Relaxed structures: P63/mmc Co(0001) on Fm-3m Cu(100)

6 cells of Co(0001) on 5 of Cu(100), with [11-20] along [011]; the film is strained by +2.3% and −1.5% in the plane and −0.4% along its normal. The learned potential PET-MAD placed the film on the substrate, for up to three pairs of terminations. DFT then relaxed up to 6 Å on each side of the interface, with the rest of the substrate held and the rest of the film rigid, and the same atoms of each slab alone.

The interface (Co36Cu35), relaxed in r2SCAN+rVV10:
71
Lattice="2.5239 0 0 0 12.6197 0 0 0 35.84" pbc="T T F"
Cu 0 2.523 6.62
Cu 0 5.047 6.62
Cu 0 7.571 6.62
Cu 0 10.095 6.62
Cu 0 12.618 6.62
Cu 1.261 1.261 8.338
Cu 1.261 3.784 8.338
Cu 1.261 6.308 8.338
Cu 1.261 8.832 8.338
Cu 1.261 11.356 8.338
Cu 0.001 0.001 10.116
Cu 0.001 2.525 10.116
Cu 0.001 5.049 10.116
Cu 0.001 7.573 10.116
Cu 0.001 10.097 10.116
Cu 1.262 1.262 11.87
Cu 1.262 3.786 11.87
Cu 1.262 6.31 11.87
Cu 1.262 8.834 11.87
Cu 1.262 11.358 11.87
Cu 2.513 0.004 13.631
Cu 2.513 2.519 13.633
Cu 0.017 5.049 13.633
Cu 0.004 7.569 13.632
Cu 0.016 10.092 13.629
Cu 1.171 1.259 15.413
Cu 1.31 3.786 15.385
Cu 1.274 6.312 15.401
Cu 1.27 8.826 15.395
Cu 1.311 11.352 15.381
Cu 2.385 2.526 17.183
Cu 0.345 5.022 17.229
Cu 0.344 10.115 17.225
Cu 2.394 12.606 17.178
Cu 2.218 7.576 17.254
Co 0.777 11.714 19.249
Co 1.892 1.247 19.255
Co 0.771 3.403 19.252
Co 1.895 5.512 19.334
Co 1.891 9.602 19.328
Co 0.747 7.557 19.383
Co 0.682 0.575 21.196
Co 1.985 2.678 21.197
Co 0.675 4.777 21.243
Co 1.982 11.104 21.22
Co 1.978 6.89 21.298
Co 0.68 9.005 21.282
Co 1.958 1.204 23.273
Co 0.706 3.301 23.279
Co 1.958 5.403 23.298
Co 0.704 7.514 23.313
Co 1.957 9.623 23.303
Co 0.706 11.724 23.282
Co 0.7 0.546 25.251
Co 1.962 2.65 25.251
Co 0.7 4.753 25.251
Co 1.962 6.856 25.251
Co 0.7 8.959 25.251
Co 1.962 11.063 25.251
Co 1.962 1.247 27.243
Co 0.7 3.351 27.243
Co 1.962 5.454 27.243
Co 0.7 7.557 27.243
Co 1.962 9.661 27.243
Co 0.7 11.764 27.243
Co 0.7 0.546 29.236
Co 1.962 2.65 29.236
Co 0.7 4.753 29.236
Co 1.962 6.856 29.236
Co 0.7 8.959 29.236
Co 1.962 11.063 29.236

The strained slab of P63/mmc Co(0001) alone (Co36), relaxed in r2SCAN+rVV10:
36
Lattice="2.5239 0 0 0 12.6197 0 0 0 23.04" pbc="T T F"
Co 1.959 1.232 6.575
Co 0.697 3.335 6.575
Co 1.959 5.438 6.575
Co 0.697 7.542 6.575
Co 1.959 9.645 6.575
Co 0.697 11.748 6.575
Co 0.697 0.569 8.491
Co 1.959 2.672 8.491
Co 0.697 4.775 8.491
Co 1.959 6.879 8.491
Co 0.697 8.982 8.491
Co 1.959 11.085 8.491
Co 1.959 1.204 10.554
Co 0.697 3.307 10.554
Co 1.959 5.41 10.554
Co 0.697 7.514 10.554
Co 1.959 9.617 10.554
Co 0.697 11.72 10.554
Co 0.697 0.541 12.516
Co 1.959 2.644 12.516
Co 0.697 4.748 12.516
Co 1.959 6.851 12.516
Co 0.697 8.954 12.516
Co 1.959 11.058 12.516
Co 1.959 1.242 14.509
Co 0.697 3.345 14.509
Co 1.959 5.449 14.509
Co 0.697 7.552 14.509
Co 1.959 9.655 14.509
Co 0.697 11.759 14.509
Co 0.697 0.541 16.501
Co 1.959 2.644 16.501
Co 0.697 4.748 16.501
Co 1.959 6.851 16.501
Co 0.697 8.954 16.501
Co 1.959 11.058 16.501
